Relaxed structures from a DFT study of AlMe2(OiPr) adsorbed on 4H-SiC(0001), with one OH on each top Si atom

They can include metastable forms and reference structures, such as a clean host or a free molecule. Learned potentials proposed many of the starting structures, and made any amorphous part.

A slab (AlC53H37O13Si48), relaxed in r2SCAN+rVV10 with the first 36 atoms held:
152
Lattice="10.6518 0 0 -5.3259 9.2248 0 0 0 35" pbc="T T F"
H 0 0 5
H 5.326 0 5
H 2.663 1.538 5
H 7.989 1.538 5
H 0 3.075 5
H 5.326 3.075 5
H -2.663 4.613 5
H 2.663 4.613 5
H 0 6.15 5
H 5.326 6.15 5
H -2.663 7.688 5
H 2.663 7.688 5
C 0 0 6.098
C 5.326 0 6.098
C 2.663 1.537 6.098
C 7.989 1.537 6.098
C 0 3.075 6.098
C 5.326 3.075 6.098
C -2.663 4.612 6.098
C 2.663 4.612 6.098
C 0 6.15 6.098
C 5.326 6.15 6.098
C -2.663 7.687 6.098
C 2.663 7.687 6.098
Si 3.551 0 6.729
Si 8.877 0 6.729
Si 0.888 1.537 6.729
Si 6.213 1.537 6.729
Si -1.775 3.075 6.729
Si 3.551 3.075 6.729
Si 0.888 4.612 6.729
Si 6.213 4.612 6.729
Si -1.775 6.15 6.729
Si 3.551 6.15 6.729
Si -4.438 7.687 6.729
Si 0.888 7.687 6.729
C 3.551 0.002 8.616
C 8.877 0.001 8.615
C 0.889 1.535 8.616
C 6.212 1.54 8.619
C -1.774 3.076 8.614
C 3.551 3.077 8.619
C 0.89 4.612 8.618
C 6.212 4.611 8.617
C -1.774 6.151 8.614
C 3.55 6.15 8.618
C 0.889 7.688 8.617
C 6.212 7.683 8.618
Si 5.326 0.001 9.246
Si 2.664 1.539 9.248
Si 7.989 1.539 9.243
Si 0.002 3.072 9.243
Si -2.663 4.614 9.241
Si 0.002 6.15 9.243
Si -2.663 7.689 9.243
Si 2.664 7.689 9.246
Si 5.326 9.222 9.245
Si 5.324 3.077 9.253
Si 2.666 4.614 9.251
Si 5.323 6.145 9.252
C 5.326 0 11.129
C 2.666 1.542 11.133
C 7.989 1.541 11.122
C 0.002 3.069 11.123
C 5.323 3.077 11.143
C -2.662 4.617 11.118
C 2.666 4.615 11.14
C 0.003 6.149 11.126
C 5.322 6.141 11.14
C -2.663 7.692 11.122
C 2.665 7.692 11.13
C 5.326 9.219 11.126
Si -0.888 4.606 11.748
Si 1.775 0.005 11.76
Si 7.102 0.007 11.761
Si 4.442 1.535 11.777
Si 9.763 1.53 11.756
Si 1.774 3.078 11.765
Si 7.105 3.082 11.759
Si 4.435 4.608 11.797
Si -3.549 6.155 11.758
Si 1.778 6.157 11.762
Si -0.89 7.686 11.757
Si 4.441 7.681 11.77
C 1.78 0.014 13.645
C 7.107 0.017 13.65
C 9.768 1.52 13.644
C 7.114 3.093 13.638
C -0.881 4.598 13.631
C -3.545 6.166 13.637
C -0.886 7.679 13.649
C 4.45 1.529 13.67
C 1.773 3.085 13.661
C 4.429 4.601 13.733
C 1.781 6.167 13.657
C 4.448 7.673 13.662
Si -2.647 4.636 14.246
Si -0.002 6.138 14.224
Si 2.676 1.548 14.268
Si 8.001 1.56 14.257
Si -0.004 3.054 14.256
Si 5.357 3.056 14.305
Si 2.64 4.62 14.274
Si 5.352 6.146 14.302
Si -2.655 7.706 14.258
Si 2.68 7.715 14.263
Si -5.312 9.212 14.262
Si 0.016 9.211 14.272
O 2.768 1.594 15.901
O 8.101 1.649 15.903
O 0.039 3.003 15.904
O 5.574 2.964 15.913
O -2.515 4.761 15.893
O 0.128 6.034 15.884
O 5.558 6.162 15.923
O -2.549 7.774 15.905
O 2.782 7.783 15.907
O 0.159 9.113 15.91
O -5.204 9.163 15.911
O 2.415 4.736 15.974
H 1.556 5.26 16.081
H 7.289 2.023 16.293
H -0.763 2.608 16.285
H 7.389 5.261 16.263
H -0.656 5.634 16.299
H -3.36 8.108 16.319
H 1.985 8.14 16.332
H 4.663 8.78 16.333
H 1.946 1.775 16.378
H -0.67 8.912 16.369
H 5.115 3.504 16.616
H 5.051 5.619 16.589
O 4.562 4.54 17.695
Al 2.779 4.439 17.843
H 7.119 3.714 18.131
H 1.22 2.402 18.287
H 6.588 6.21 18.413
H 2.472 6.963 18.351
H 2.907 1.905 18.457
C 2.21 2.73 18.622
H 0.934 6.132 18.551
H 5.958 2.508 18.717
C 2.014 6.032 18.695
C 6.385 3.494 18.91
C 5.302 4.556 18.938
C 5.857 5.947 19.182
H 5.058 6.69 19.164
H 2.12 2.863 19.707
H 4.599 4.311 19.749
H 2.169 5.981 19.78
H 6.906 3.463 19.869
H 6.353 5.995 20.153

A slab (AlC53H37O13Si48), relaxed in r2SCAN+rVV10 with the first 36 atoms held:
152
Lattice="10.6518 0 0 -5.3259 9.2248 0 0 0 35" pbc="T T F"
H 0 0 5
H 5.326 0 5
H 2.663 1.538 5
H 7.989 1.538 5
H 0 3.075 5
H 5.326 3.075 5
H -2.663 4.613 5
H 2.663 4.613 5
H 0 6.15 5
H 5.326 6.15 5
H -2.663 7.688 5
H 2.663 7.688 5
C 0 0 6.098
C 5.326 0 6.098
C 2.663 1.537 6.098
C 7.989 1.537 6.098
C 0 3.075 6.098
C 5.326 3.075 6.098
C -2.663 4.612 6.098
C 2.663 4.612 6.098
C 0 6.15 6.098
C 5.326 6.15 6.098
C -2.663 7.687 6.098
C 2.663 7.687 6.098
Si 3.551 0 6.729
Si 8.877 0 6.729
Si 0.888 1.537 6.729
Si 6.213 1.537 6.729
Si -1.775 3.075 6.729
Si 3.551 3.075 6.729
Si 0.888 4.612 6.729
Si 6.213 4.612 6.729
Si -1.775 6.15 6.729
Si 3.551 6.15 6.729
Si -4.438 7.687 6.729
Si 0.888 7.687 6.729
C 3.551 0 8.615
C 8.877 0.001 8.616
C 0.886 1.539 8.619
C 6.215 1.534 8.616
C -1.775 3.076 8.619
C 3.552 3.075 8.614
C 0.887 4.611 8.617
C 6.216 4.611 8.618
C -1.776 6.15 8.618
C 3.552 6.151 8.614
C -4.437 7.688 8.617
C 0.887 7.683 8.618
Si 0 0 9.246
Si 2.663 1.538 9.243
Si 7.99 1.538 9.248
Si 5.328 3.071 9.243
Si 2.664 4.614 9.241
Si 5.328 6.15 9.243
Si -2.662 7.689 9.246
Si 2.663 7.688 9.243
Si 0 9.221 9.245
Si -0.002 3.076 9.253
Si -2.66 4.613 9.251
Si -0.002 6.144 9.251
C 2.663 1.54 11.121
C 7.992 1.541 11.132
C -0.002 3.076 11.142
C 5.328 3.068 11.123
C -2.66 4.614 11.14
C 2.664 4.616 11.118
C -0.004 6.14 11.14
C 5.329 6.148 11.126
C -2.66 7.691 11.131
C 2.663 7.691 11.122
C -5.326 9.223 11.129
C 0 9.218 11.126
Si 4.439 4.605 11.748
Si 1.776 0.006 11.761
Si 7.101 0.004 11.759
Si -0.884 1.534 11.775
Si 4.438 1.528 11.756
Si 1.78 3.08 11.759
Si 7.1 3.077 11.765
Si -0.891 4.606 11.796
Si -3.547 6.156 11.762
Si 1.777 6.154 11.758
Si -0.884 7.68 11.77
Si 4.437 7.684 11.757
C 1.782 0.016 13.649
C 7.106 0.013 13.645
C 4.442 1.518 13.644
C 1.788 3.092 13.637
C 4.446 4.597 13.631
C 1.781 6.164 13.637
C 4.441 7.678 13.649
C -0.876 1.528 13.669
C 7.099 3.083 13.66
C -0.897 4.6 13.732
C -3.544 6.165 13.657
C -0.878 7.671 13.662
Si 2.679 4.634 14.246
Si 5.325 6.137 14.225
Si 8.002 1.546 14.267
Si 2.676 1.558 14.256
Si 0.032 3.054 14.304
Si 5.322 3.052 14.257
Si 7.967 4.618 14.273
Si 0.026 6.145 14.302
Si -2.646 7.714 14.263
Si 2.671 7.704 14.258
Si -5.31 9.21 14.271
Si 0.014 9.21 14.262
O 2.775 1.646 15.903
O 8.098 1.591 15.899
O 0.248 2.96 15.911
O 5.365 3.001 15.904
O 2.81 4.757 15.894
O 5.455 6.033 15.884
O 0.23 6.159 15.923
O -2.546 7.783 15.907
O 2.778 7.772 15.905
O -5.167 9.112 15.909
O 0.123 9.162 15.911
O 7.741 4.731 15.973
H 6.884 5.257 16.081
H 1.963 2.018 16.293
H 4.564 2.607 16.285
H 2.062 5.255 16.264
H 4.672 5.635 16.302
H -3.343 8.142 16.329
H 1.966 8.104 16.319
H -0.663 8.782 16.334
H 7.277 1.767 16.38
H 4.657 8.911 16.369
H -0.211 3.498 16.613
H -0.278 5.617 16.587
O -0.767 4.533 17.694
Al -2.549 4.421 17.841
H 1.787 3.695 18.134
H 6.56 2.37 18.28
H -2.906 6.944 18.343
H 1.271 6.191 18.418
H 8.251 1.887 18.452
C 7.547 2.706 18.617
H 6.236 6.071 18.58
H 0.618 2.494 18.715
C -3.33 6.002 18.7
C 1.049 3.477 18.911
C -0.029 4.545 18.937
C 0.532 5.933 19.181
H -0.263 6.68 19.156
H 7.454 2.838 19.701
H -0.734 4.304 19.747
H -3.151 5.959 19.781
H 1.567 3.442 19.871
H 1.021 5.981 20.156

A slab (AlC53H37O13Si48), relaxed in r2SCAN+rVV10 with the first 36 atoms held:
152
Lattice="10.6518 0 0 -5.3259 9.2248 0 0 0 35" pbc="T T F"
H 0 0 5
H 5.326 0 5
H 2.663 1.538 5
H 7.989 1.538 5
H 0 3.075 5
H 5.326 3.075 5
H -2.663 4.613 5
H 2.663 4.613 5
H 0 6.15 5
H 5.326 6.15 5
H -2.663 7.688 5
H 2.663 7.688 5
C 0 0 6.098
C 5.326 0 6.098
C 2.663 1.537 6.098
C 7.989 1.537 6.098
C 0 3.075 6.098
C 5.326 3.075 6.098
C -2.663 4.612 6.098
C 2.663 4.612 6.098
C 0 6.15 6.098
C 5.326 6.15 6.098
C -2.663 7.687 6.098
C 2.663 7.687 6.098
Si 3.551 0 6.729
Si 8.877 0 6.729
Si 0.888 1.537 6.729
Si 6.213 1.537 6.729
Si -1.775 3.075 6.729
Si 3.551 3.075 6.729
Si 0.888 4.612 6.729
Si 6.213 4.612 6.729
Si -1.775 6.15 6.729
Si 3.551 6.15 6.729
Si -4.438 7.687 6.729
Si 0.888 7.687 6.729
C 3.551 0 8.616
C 8.875 0.003 8.617
C 0.888 1.536 8.615
C 6.213 1.536 8.618
C -1.776 3.076 8.617
C 3.553 3.076 8.618
C 0.889 4.612 8.615
C 6.213 4.611 8.618
C -1.776 6.148 8.619
C 3.551 6.152 8.616
C -4.438 7.685 8.615
C 0.887 7.686 8.617
Si 2.664 1.538 9.244
Si 0 3.075 9.242
Si 5.328 3.074 9.249
Si 2.664 4.615 9.244
Si 0 6.148 9.246
Si 5.326 6.149 9.246
Si -2.662 7.687 9.244
Si 2.662 7.69 9.246
Si 0.001 9.223 9.247
Si 5.326 9.223 9.242
Si 7.987 1.541 9.25
Si 7.987 4.61 9.251
C 2.665 1.541 11.127
C 7.987 1.544 11.136
C 0.001 3.073 11.12
C 5.328 3.071 11.137
C 2.665 4.619 11.126
C 7.985 4.61 11.14
C -0.001 6.145 11.128
C 5.326 6.146 11.13
C -2.662 7.689 11.126
C 2.661 7.693 11.128
C 0.002 9.22 11.132
C 5.326 9.219 11.12
Si 1.774 0.003 11.754
Si 7.104 0.007 11.773
Si -0.884 1.533 11.755
Si 4.441 1.531 11.762
Si 1.774 3.083 11.753
Si 7.098 3.076 11.791
Si -0.888 4.605 11.765
Si 4.438 4.607 11.764
Si -3.549 6.154 11.765
Si 1.774 6.157 11.761
Si -0.887 7.68 11.764
Si 4.436 7.684 11.761
C 1.781 0.011 13.644
C -0.873 1.524 13.627
C 1.781 3.094 13.64
C 1.777 6.166 13.65
C 7.109 0.017 13.663
C 4.445 1.523 13.656
C 7.098 3.082 13.717
C -0.885 4.593 13.655
C 4.441 4.601 13.66
C -3.543 6.165 13.653
C -0.882 7.67 13.656
C 4.44 7.677 13.651
Si 2.663 1.553 14.225
Si 8.028 1.539 14.309
Si 0.014 3.051 14.256
Si 5.317 3.063 14.273
Si -2.649 4.636 14.283
Si 2.666 4.635 14.263
Si 0.01 6.128 14.265
Si 5.338 6.143 14.251
Si -2.65 7.705 14.265
Si 2.672 7.704 14.268
Si -5.314 9.214 14.254
Si 0.016 9.201 14.267
O 8.293 1.54 15.901
O 2.804 1.644 15.879
O 0.123 2.971 15.9
O -2.536 4.721 15.928
O 2.749 4.697 15.911
O 0.116 6.051 15.912
O 5.475 6.075 15.888
O 2.769 7.745 15.916
O -2.551 7.784 15.912
O -5.17 9.147 15.898
O 0.117 9.137 15.912
O 5.121 2.953 15.975
H 4.244 2.471 16.1
H 2.026 2.006 16.333
H -0.674 2.561 16.283
H 1.948 5.066 16.315
H -0.672 5.663 16.324
H -3.363 8.118 16.326
H 1.973 8.11 16.334
H -0.676 8.782 16.341
H 4.645 8.948 16.344
H 7.368 5.16 16.363
H 4.668 5.858 16.375
H 7.663 1.764 16.707
O 6.981 2.113 17.885
Al 5.531 3.117 17.866
H 6.715 5.494 18.24
H 3.8 1.213 18.338
H 9.642 1.684 18.312
H 2.743 8.945 18.426
H 3.045 2.794 18.539
C 5.864 4.91 18.599
H 4.988 5.567 18.569
C 3.978 2.236 18.682
H -1.539 3.277 18.889
C 7.631 1.719 19.092
C 9.071 2.204 19.086
C 7.533 0.21 19.245
H 1.165 9.116 19.217
H 6.054 4.736 19.668
H 4.13 2.181 19.767
H 7.108 2.193 19.937
H -1.099 2.005 20.045
H 2.652 9.105 20.186

The free adsorbate (AlC5H13O), relaxed in r2SCAN+rVV10:
20
AlC5H13O
Al -1.425 0.103 -0.246
C -2.628 1.327 -1.152
H -3.199 0.827 -1.94
H -2.096 2.165 -1.605
H -3.367 1.742 -0.461
C -1.973 -1.605 0.515
H -2.894 -1.513 1.098
H -1.216 -2.057 1.159
H -2.189 -2.328 -0.279
C 2.193 1.073 1.076
C 1.344 -0.01 0.434
C 2.109 -0.768 -0.638
O 0.197 0.591 -0.138
H 3.081 0.648 1.547
H 1.62 1.609 1.834
H 2.509 1.791 0.317
H 1.038 -0.725 1.215
H 1.486 -1.553 -1.073
H 2.405 -0.083 -1.435
H 3.007 -1.233 -0.226
